Relaxed structures: P42/mnm MgF2(110) on P3121 GeO2(10-10)

4 cells of MgF2(110) on 3 of GeO2(10-10), with [1-11] along [1-21-3]; the film is strained by +4.8% and +1.5% in the plane and −0.7% along its normal. The learned potential PET-MAD placed the film on the substrate, for up to three pairs of terminations. DFT then relaxed up to 6 Å on each side of the interface, with the rest of the substrate held and the rest of the film rigid, and the same atoms of each slab alone.

The interface (96 F, 45 Ge, 48 Mg and 90 O atoms), relaxed in r2SCAN+rVV10:
279
Lattice="4.9275 5.6507 0 -9.855 5.6507 0 0 0 53.76" pbc="T T F"
O -0.936 3.279 7.116
O -5.864 8.929 7.116
O -0.936 8.929 7.116
O -6.414 6.126 7.15
O -1.487 6.126 7.15
O 3.441 6.126 7.15
Ge -6.486 4.616 8.039
Ge -1.559 4.616 8.039
Ge 3.369 4.616 8.039
Ge -0.784 1.817 8.053
Ge -5.712 7.468 8.053
Ge -0.784 7.468 8.053
O 0.864 1.375 8.402
O -4.063 7.026 8.402
O 0.864 7.026 8.402
O -3.207 4.321 8.53
O 1.721 4.321 8.53
O -3.207 9.972 8.53
Ge -8.94 5.577 9.417
Ge -4.013 5.577 9.417
Ge 0.915 5.577 9.417
O -1.467 2.227 9.592
O -5.634 4.967 9.572
O -0.706 4.967 9.572
O 4.221 4.967 9.572
O -6.394 7.878 9.592
O -1.467 7.878 9.592
O -8.238 6.052 10.922
O -3.311 6.052 10.922
O 1.617 6.052 10.922
Ge -2.273 1.804 11.073
Ge -7.2 7.455 11.073
Ge -2.273 7.455 11.073
O -3.22 3.222 11.42
O 1.708 3.222 11.42
O -3.22 8.873 11.42
O -1.168 1.395 12.376
O -6.095 7.046 12.376
O -1.168 7.046 12.376
O -5.486 4.255 12.727
O -0.559 4.255 12.727
O -5.486 9.906 12.727
Ge -3.827 3.767 12.962
Ge 1.1 3.767 12.962
Ge -3.827 9.418 12.962
Ge -6.291 5.651 13.418
Ge -1.364 5.651 13.418
Ge 3.564 5.651 13.418
O -7.95 5.162 13.653
O -3.022 5.162 13.653
O 1.905 5.162 13.653
O -3.632 2.372 14.004
O 1.296 2.372 14.004
O -3.632 8.023 14.004
O -0.737 0.488 14.972
O -5.665 6.139 14.972
O -0.737 6.139 14.972
Ge 0.264 1.884 15.324
Ge -4.664 7.534 15.324
Ge 0.264 7.534 15.324
O -5.665 3.279 15.675
O -0.737 3.279 15.675
O -5.665 8.93 15.675
O -8.559 7.046 16.643
O -3.632 7.046 16.643
O 1.296 7.046 16.643
O -3.022 4.255 16.995
O 1.905 4.255 16.995
O -3.022 9.906 16.995
Ge -6.291 3.767 17.229
Ge -1.364 3.767 17.229
Ge -6.291 9.418 17.229
Ge -8.755 5.651 17.686
Ge -3.827 5.651 17.686
Ge 1.1 5.651 17.686
O -5.486 5.162 17.92
O -0.559 5.162 17.92
O 4.369 5.162 17.92
O -1.168 2.372 18.272
O -6.095 8.023 18.272
O -1.168 8.023 18.272
O -8.129 6.139 19.239
O -3.201 6.139 19.239
O 1.727 6.139 19.239
Ge -2.2 1.884 19.591
Ge -7.128 7.534 19.591
Ge -2.2 7.534 19.591
O -3.201 3.279 19.943
O 1.727 3.279 19.943
O -3.201 8.93 19.943
O -1.168 1.395 20.91
O -6.095 7.046 20.91
O -1.168 7.046 20.91
O -5.486 4.255 21.262
O -0.559 4.255 21.262
O -5.486 9.906 21.262
Ge -3.827 3.767 21.496
Ge 1.1 3.767 21.496
Ge -3.827 9.418 21.496
Ge 3.544 5.649 21.928
Ge -6.268 5.668 21.975
Ge -1.356 5.652 21.955
O 1.887 5.18 22.144
O -7.917 5.134 22.214
O -3.024 5.173 22.174
O -3.617 2.371 22.506
O 1.285 2.367 22.543
O -3.587 8.049 22.565
O 4.227 6.026 23.464
O -0.702 6.161 23.48
O -5.681 6.264 23.519
Ge 0.322 1.758 23.883
Ge -4.475 7.454 23.934
Ge 0.318 7.545 23.854
O -0.701 3.032 24.415
O -5.526 3.279 24.367
O -5.133 8.951 24.697
O -8.438 6.458 24.904
O 1.425 6.882 25.026
O 2.007 4.076 25.067
O -3.37 6.773 25.084
Ge -4.048 10.559 25.49
O -2.921 4.004 25.644
Ge 1.056 5.366 25.765
O -2.729 9.573 25.906
Ge -6.446 9.233 26.029
Ge -1.288 3.373 26.088
Ge -5.933 3.573 26.074
Ge -3.609 5.476 26.221
O -0.534 5 26.257
O 4.328 5.084 26.389
O -5.291 5.182 26.597
O -0.824 2.085 27.088
O -0.499 8.031 27.142
O -6.788 8.051 27.142
F 1.837 5.52 27.343
F -3.094 6.358 27.715
F -2.092 4.011 28.05
F -4.235 9.393 28.049
Mg -1.195 2.529 28.999
F -7.909 6.13 29
F 0.768 3.412 29.096
Mg -7.264 8.139 29.057
Mg 0 8.103 29.073
Mg -6.101 5.296 29.236
F -0.537 6.117 29.244
F 1.85 7.292 29.224
Mg -4.816 10.841 29.158
F -4.328 4.445 29.275
F 3.179 4.464 29.263
Mg 1.329 5.333 29.255
F -5.43 7.158 29.302
Mg -3.657 8.137 29.288
F -1.831 9.045 29.264
Mg -2.373 5.266 29.389
F -0.508 1.079 30.215
F -2.983 6.742 30.448
F -1.703 3.823 30.499
F -4.238 9.551 30.533
F -7.339 8.098 31.098
F 0.021 8.102 31.127
F -6.157 5.286 31.178
F 1.293 5.288 31.182
Mg -0.558 1.057 32.35
F -2.374 1.905 32.396
F 0.054 2.985 32.416
Mg -5.492 3.867 32.401
Mg -1.773 3.858 32.434
Mg 1.912 3.864 32.403
F -3.609 4.749 32.377
F 3.774 4.763 32.393
F -1.203 5.83 32.41
F -8.601 5.857 32.399
Mg -6.725 6.715 32.413
Mg -3.019 6.709 32.44
Mg 0.669 6.712 32.408
F -4.846 7.567 32.418
F -2.432 8.654 32.441
Mg -4.254 9.54 32.452
F -6.1 5.29 33.684
F 1.292 5.291 33.684
F -7.332 8.116 33.684
F 0.06 8.116 33.684
F -0.554 1.055 34.38
F -1.786 3.88 34.38
F -3.018 6.705 34.38
F -4.249 9.531 34.38
Mg -1.171 2.466 35.642
F 0.696 3.338 35.644
F -4.269 4.423 35.642
F 3.122 4.423 35.642
Mg -6.099 5.293 35.642
Mg -2.403 5.292 35.642
Mg 1.293 5.294 35.642
F -7.927 6.163 35.644
F -0.535 6.163 35.644
F -5.501 7.249 35.642
F 1.891 7.249 35.642
Mg -7.331 8.119 35.642
Mg -3.635 8.117 35.642
Mg 0.061 8.119 35.642
F -1.767 8.988 35.644
Mg -4.867 10.942 35.642
F -0.556 1.052 36.903
F -1.788 3.878 36.903
F -3.02 6.703 36.903
F -4.252 9.528 36.903
F -6.097 5.293 37.599
F 1.294 5.293 37.599
F -7.329 8.118 37.599
F 0.062 8.118 37.599
Mg -0.555 1.055 38.861
F -2.383 1.925 38.863
F 0.043 3.011 38.862
Mg -5.483 3.879 38.861
Mg -1.787 3.881 38.861
Mg 1.909 3.879 38.861
F -3.615 4.75 38.863
F 3.776 4.75 38.863
F -8.58 5.836 38.862
F -1.189 5.836 38.862
Mg -6.715 6.704 38.861
Mg -3.019 6.706 38.861
Mg 0.677 6.704 38.861
F -4.847 7.576 38.863
F -2.421 8.661 38.862
Mg -4.251 9.532 38.861
F -6.1 5.29 40.123
F 1.292 5.291 40.123
F -7.332 8.116 40.123
F 0.06 8.116 40.123
F -0.554 1.055 40.819
F -1.786 3.88 40.819
F -3.018 6.705 40.819
F -4.249 9.531 40.819
Mg -1.17 2.467 42.056
F 0.692 3.329 42.099
F -4.261 4.429 42.094
F 3.13 4.429 42.094
Mg -6.098 5.292 42.128
Mg -2.402 5.292 42.056
Mg 1.293 5.292 42.128
F -7.932 6.155 42.099
F -0.54 6.155 42.099
F -5.493 7.254 42.094
F 1.898 7.254 42.094
Mg -7.33 8.118 42.128
Mg -3.634 8.117 42.056
Mg 0.062 8.118 42.128
F -1.772 8.98 42.099
Mg -4.866 10.943 42.056
F -0.557 1.052 43.339
F -1.789 3.877 43.339
F -3.021 6.702 43.339
F -4.253 9.528 43.339
F -6.099 5.295 44.092
F 1.293 5.295 44.092
F -7.33 8.12 44.092
F 0.061 8.12 44.092
Mg -0.555 1.054 45.252
Mg -1.787 3.879 45.252
Mg -3.018 6.705 45.252
Mg -4.25 9.53 45.252
F -2.314 1.951 45.447
F -0.023 2.982 45.45
F -3.546 4.776 45.447
F 3.845 4.776 45.447
F -8.646 5.807 45.45
F -1.255 5.807 45.45
F -4.778 7.601 45.447
F -2.487 8.633 45.45
Mg -5.483 3.882 45.483
Mg 1.909 3.882 45.483
Mg -6.715 6.708 45.483
Mg 0.677 6.708 45.483
F -6.102 5.293 46.611
F 1.289 5.293 46.611
F -7.334 8.119 46.611
F 0.057 8.119 46.611

The strained slab of P42/mnm MgF2(110) alone (96 F and 48 Mg atoms), relaxed in r2SCAN+rVV10:
144
Lattice="4.9275 5.6507 0 -9.855 5.6507 0 0 0 32" pbc="T T F"
F -0.557 1.052 6.65
F -1.789 3.878 6.65
F -3.02 6.703 6.65
F -4.253 9.528 6.65
Mg -1.173 2.465 7.763
F 0.763 3.363 7.812
F -4.339 4.392 7.812
F 3.053 4.392 7.813
Mg -2.404 5.291 7.763
F -7.86 6.188 7.812
F -0.469 6.188 7.812
F -5.571 7.218 7.812
F 1.82 7.218 7.811
Mg -3.636 8.116 7.763
F -1.701 9.014 7.812
Mg -4.868 10.941 7.763
Mg -6.1 5.29 7.997
Mg 1.292 5.29 7.997
Mg -7.332 8.116 7.997
Mg 0.059 8.116 7.997
F -0.557 1.052 9.167
F -1.789 3.878 9.167
F -3.021 6.703 9.167
F -4.252 9.528 9.167
F -6.099 5.29 9.914
F 1.292 5.29 9.914
F -7.331 8.115 9.914
F 0.06 8.115 9.915
Mg -0.556 1.052 11.127
Mg -1.788 3.877 11.127
Mg -3.02 6.703 11.127
Mg -4.251 9.528 11.127
F -2.392 1.914 11.161
F 0.049 3.015 11.159
Mg -5.483 3.877 11.194
Mg 1.908 3.877 11.194
F -3.623 4.74 11.161
F 3.768 4.74 11.161
F -8.575 5.84 11.161
F -1.184 5.84 11.16
Mg -6.715 6.702 11.194
Mg 0.676 6.702 11.194
F -4.856 7.565 11.162
F -2.415 8.665 11.159
F -6.099 5.289 12.432
F 1.292 5.289 12.432
F -7.331 8.115 12.432
F 0.06 8.115 12.432
F -0.554 1.053 13.128
F -1.786 3.879 13.128
F -3.017 6.704 13.128
F -4.249 9.53 13.128
Mg -1.171 2.465 14.39
F 0.697 3.336 14.392
F -4.269 4.422 14.39
F 3.123 4.422 14.39
Mg -6.099 5.292 14.39
Mg -2.403 5.29 14.39
Mg 1.293 5.292 14.39
F -7.927 6.162 14.392
F -0.535 6.162 14.392
F -5.501 7.247 14.39
F 1.891 7.247 14.39
Mg -7.33 8.118 14.39
Mg -3.635 8.116 14.39
Mg 0.061 8.118 14.39
F -1.767 8.987 14.392
Mg -4.867 10.941 14.39
F -0.556 1.051 15.651
F -1.788 3.877 15.651
F -3.02 6.702 15.651
F -4.252 9.527 15.651
F -6.097 5.291 16.347
F 1.294 5.291 16.347
F -7.329 8.117 16.347
F 0.062 8.117 16.347
Mg -0.555 1.054 17.609
F -2.383 1.924 17.611
F 0.043 3.01 17.61
Mg -5.483 3.878 17.609
Mg -1.787 3.88 17.609
Mg 1.909 3.878 17.609
F -3.615 4.749 17.611
F 3.776 4.749 17.611
F -8.58 5.835 17.61
F -1.189 5.835 17.61
Mg -6.715 6.703 17.609
Mg -3.019 6.705 17.609
Mg 0.677 6.703 17.609
F -4.847 7.574 17.611
F -2.421 8.66 17.61
Mg -4.251 9.53 17.609
F -6.099 5.289 18.87
F 1.292 5.289 18.87
F -7.331 8.115 18.87
F 0.06 8.115 18.87
F -0.554 1.053 19.567
F -1.786 3.879 19.567
F -3.017 6.704 19.567
F -4.249 9.53 19.567
Mg -1.17 2.465 20.804
F 0.692 3.328 20.847
F -4.261 4.428 20.842
F 3.13 4.428 20.842
Mg -2.402 5.291 20.804
F -7.931 6.154 20.847
F -0.54 6.154 20.847
F -5.493 7.253 20.842
F 1.898 7.253 20.842
Mg -3.634 8.116 20.804
F -1.772 8.979 20.847
Mg -4.866 10.942 20.804
Mg -6.098 5.291 20.876
Mg 1.294 5.291 20.876
Mg -7.33 8.117 20.876
Mg 0.062 8.117 20.876
F -0.557 1.05 22.087
F -1.789 3.876 22.087
F -3.021 6.701 22.087
F -4.253 9.527 22.087
F -6.098 5.293 22.84
F 1.293 5.293 22.84
F -7.33 8.119 22.84
F 0.061 8.119 22.84
Mg -0.555 1.053 24
Mg -1.786 3.878 24
Mg -3.018 6.704 24
Mg -4.25 9.529 24
F -2.314 1.95 24.195
F -0.023 2.981 24.198
Mg -5.482 3.881 24.23
Mg 1.909 3.881 24.23
F -3.546 4.775 24.195
F 3.845 4.775 24.195
F -8.646 5.806 24.198
F -1.255 5.806 24.198
Mg -6.714 6.707 24.23
Mg 0.677 6.707 24.23
F -4.778 7.6 24.195
F -2.487 8.631 24.198
F -6.102 5.292 25.359
F 1.289 5.292 25.359
F -7.334 8.117 25.359
F 0.057 8.117 25.359

The interface (96 F, 45 Ge, 48 Mg and 90 O atoms), relaxed in r2SCAN+rVV10:
279
Lattice="4.9275 5.6507 0 -9.855 5.6507 0 0 0 53.76" pbc="T T F"
O 1.283 1.756 6.925
O -3.645 7.407 6.925
O 1.282 7.407 6.925
O -3.048 4.441 7.329
O 1.879 4.442 7.329
O -3.048 10.092 7.329
Ge -8.735 6.028 7.806
Ge -3.807 6.028 7.806
Ge 1.12 6.028 7.806
Ge -6.495 4.082 8.066
Ge -1.567 4.082 8.066
Ge 3.36 4.082 8.066
O -5.455 5.41 8.179
O -0.527 5.41 8.179
O 4.401 5.41 8.179
O -1.136 2.586 8.759
O -6.064 8.236 8.759
O -1.136 8.236 8.759
O -8.028 6.108 9.482
O -3.101 6.108 9.482
O 1.827 6.108 9.482
Ge -2.217 1.862 9.976
Ge -7.145 7.513 9.976
Ge -2.217 7.513 9.976
O -3.201 3.269 10.341
O 1.727 3.269 10.341
O -3.201 8.92 10.341
O -1.175 1.383 11.286
O -6.102 7.033 11.286
O -1.175 7.033 11.286
O -5.481 4.265 11.644
O -0.553 4.265 11.644
O -5.481 9.915 11.644
Ge -3.828 3.767 11.892
Ge 1.099 3.767 11.892
Ge -3.828 9.418 11.892
Ge -6.291 5.651 12.342
Ge -1.364 5.651 12.342
Ge 3.564 5.651 12.342
O -7.95 5.162 12.576
O -3.022 5.162 12.576
O 1.905 5.162 12.576
O -3.632 2.372 12.928
O 1.296 2.372 12.928
O -3.632 8.023 12.928
O -0.737 0.488 13.895
O -5.665 6.139 13.895
O -0.737 6.139 13.895
Ge 0.264 1.884 14.247
Ge -4.664 7.534 14.247
Ge 0.264 7.534 14.247
O -5.665 3.279 14.599
O -0.737 3.279 14.599
O -5.665 8.93 14.599
O -8.559 7.046 15.567
O -3.632 7.046 15.567
O 1.296 7.046 15.567
O -3.022 4.255 15.918
O 1.905 4.255 15.918
O -3.022 9.906 15.918
Ge -6.291 3.767 16.153
Ge -1.364 3.767 16.153
Ge -6.291 9.418 16.153
Ge -8.755 5.651 16.609
Ge -3.827 5.651 16.609
Ge 1.1 5.651 16.609
O -5.486 5.162 16.843
O -0.559 5.162 16.843
O 4.369 5.162 16.843
O -1.168 2.372 17.195
O -6.095 8.023 17.195
O -1.168 8.023 17.195
O -8.129 6.139 18.163
O -3.201 6.139 18.163
O 1.727 6.139 18.163
Ge -2.2 1.884 18.515
Ge -7.128 7.534 18.515
Ge -2.2 7.534 18.515
O -3.201 3.279 18.866
O 1.727 3.279 18.866
O -3.201 8.93 18.866
O -1.168 1.395 19.834
O -6.095 7.046 19.834
O -1.168 7.046 19.834
O -5.486 4.255 20.186
O -0.559 4.255 20.186
O -5.486 9.906 20.186
Ge -3.827 3.767 20.42
Ge 1.1 3.767 20.42
Ge -3.827 9.418 20.42
Ge -6.291 5.651 20.877
Ge -1.364 5.651 20.877
Ge 3.564 5.651 20.877
O -7.95 5.162 21.111
O -3.022 5.162 21.111
O 1.905 5.162 21.111
O -3.632 2.372 21.463
O 1.296 2.372 21.463
O -3.632 8.023 21.463
O -0.754 0.53 22.419
O -5.653 6.117 22.421
O -0.714 6.173 22.416
Ge 0.147 2.005 22.719
Ge -4.711 7.551 22.746
Ge 0.238 7.59 22.827
O -0.843 3.435 22.884
O -5.834 8.896 22.914
O -0.852 8.958 23.004
O -3.172 9.963 24.006
O 1.086 1.47 24.109
O -3.183 4.446 24.246
O -3.872 7.176 24.221
O 1.668 4.276 24.266
Ge -1.543 3.88 24.431
O 0.924 7.254 24.384
Ge -6.546 9.387 24.411
Ge -6.478 3.846 24.497
Ge -9.025 5.516 24.827
O 4.136 5.079 25.129
O -1.517 2.324 25.225
Ge -4.011 5.689 25.169
O -0.746 5.132 25.345
O -5.672 5.188 25.273
O -6.408 8.053 25.576
O -1.658 8.208 25.654
Ge 0.885 4.768 25.814
Ge -3.116 1.97 25.905
O -8.355 5.931 26.385
Ge -7.863 7.574 26.359
O 0.848 3.181 26.589
O 1.853 5.981 26.579
O -3.367 6.173 26.729
Ge -2.838 7.876 26.883
O -3.456 3.106 27.113
O -4.151 8.796 27.372
F 0.146 4.804 28.144
F -1.433 7.526 28.095
F -7.663 7.565 28.161
F -6.89 4.655 28.276
F -0.923 2.319 29.069
Mg -2.826 3.213 29.051
F 2.918 4.188 29.129
Mg 0.938 3.347 29.213
Mg -4.984 8.943 29.225
F -2.197 5.182 29.327
F 1.583 6.904 29.348
F -4.582 10.979 29.299
Mg -7.558 6.039 29.425
Mg -0.347 6.072 29.414
Mg 3.412 6.083 29.404
F -5.645 6.954 29.382
F -4.559 4.129 29.463
Mg -3.952 6.028 29.488
Mg -1.464 8.98 29.536
F -3.274 7.953 29.708
F 1.545 1.902 30.542
F 0.37 4.642 30.628
F -0.801 7.5 30.642
F -7.048 4.711 30.756
F -2.692 3.233 31.257
F 3.443 6.087 31.329
F -5.191 8.963 31.278
F -3.98 6.036 31.4
Mg -2.11 1.858 32.58
Mg 1.585 1.865 32.568
F -0.236 2.714 32.596
F -5.203 3.788 32.612
F 2.192 3.809 32.589
Mg -3.323 4.634 32.588
Mg 0.365 4.665 32.599
Mg 4.063 4.673 32.602
F -1.459 5.538 32.575
F -8.862 5.564 32.607
F 0.96 6.622 32.603
F -6.446 6.663 32.586
Mg -4.565 7.517 32.581
Mg -0.865 7.492 32.62
F -2.69 8.365 32.613
Mg -7.029 4.688 32.661
F -2.716 3.26 33.87
F -3.948 6.085 33.87
F 3.443 6.085 33.87
F -5.18 8.911 33.87
F 1.597 1.849 34.566
F -7.026 4.675 34.566
F 0.366 4.675 34.566
F -0.866 7.5 34.566
F -0.886 2.393 35.828
Mg -2.715 3.263 35.827
Mg 0.98 3.261 35.828
F -4.543 4.132 35.83
F 2.848 4.132 35.83
F -2.118 5.218 35.828
Mg -7.643 6.086 35.828
Mg -3.947 6.088 35.827
Mg -0.252 6.086 35.828
Mg 3.444 6.088 35.827
F -5.775 6.958 35.83
F 1.616 6.958 35.83
F -3.349 8.043 35.828
Mg -5.179 8.914 35.827
Mg -1.484 8.912 35.828
F -4.581 10.869 35.828
F 1.595 1.847 37.089
F -7.028 4.673 37.089
F 0.363 4.673 37.089
F -0.869 7.498 37.089
F -2.714 3.262 37.785
F -3.946 6.087 37.785
F 3.445 6.087 37.785
F -5.178 8.913 37.785
Mg -2.1 1.848 39.047
Mg 1.596 1.85 39.046
F -0.232 2.72 39.049
F -5.197 3.805 39.047
F 2.194 3.805 39.047
Mg -7.027 4.676 39.046
Mg -3.331 4.674 39.047
Mg 0.364 4.676 39.046
Mg 4.06 4.674 39.047
F -8.855 5.545 39.049
F -1.464 5.545 39.049
F -6.429 6.631 39.047
F 0.962 6.631 39.047
Mg -4.563 7.499 39.047
Mg -0.868 7.501 39.046
F -2.696 8.37 39.049
F -2.716 3.26 40.308
F -3.948 6.085 40.308
F 3.443 6.085 40.308
F -5.18 8.911 40.308
F 1.597 1.849 41.004
F -7.026 4.675 41.004
F 0.366 4.675 41.004
F -0.866 7.5 41.004
Mg 0.981 3.261 42.242
Mg -7.642 6.087 42.242
Mg -0.251 6.087 42.242
Mg -1.483 8.912 42.242
F -0.878 2.398 42.279
Mg -2.715 3.262 42.313
F -4.548 4.124 42.284
F 2.843 4.124 42.284
F -2.11 5.224 42.279
Mg -3.946 6.087 42.313
Mg 3.445 6.087 42.313
F -5.78 6.949 42.284
F 1.611 6.95 42.284
F -3.342 8.049 42.279
Mg -5.178 8.912 42.313
F -4.573 10.874 42.279
F 1.594 1.846 43.524
F -7.029 4.672 43.524
F 0.362 4.672 43.524
F -0.87 7.497 43.524
F -2.715 3.264 44.278
F -3.947 6.089 44.278
F 3.444 6.089 44.278
F -5.179 8.915 44.278
Mg 1.597 1.849 45.438
Mg -7.027 4.674 45.438
Mg 0.365 4.674 45.438
Mg -0.867 7.499 45.438
F -0.163 2.746 45.632
F -5.263 3.776 45.635
F 2.128 3.776 45.635
F -8.786 5.571 45.632
F -1.395 5.571 45.632
F -6.495 6.602 45.635
F 0.896 6.602 45.635
F -2.627 8.396 45.632
Mg -2.099 1.852 45.668
Mg -3.331 4.677 45.668
Mg 4.06 4.677 45.668
Mg -4.563 7.502 45.668
F -2.719 3.263 46.797
F -3.951 6.088 46.797
F 3.44 6.088 46.797
F -5.183 8.913 46.797
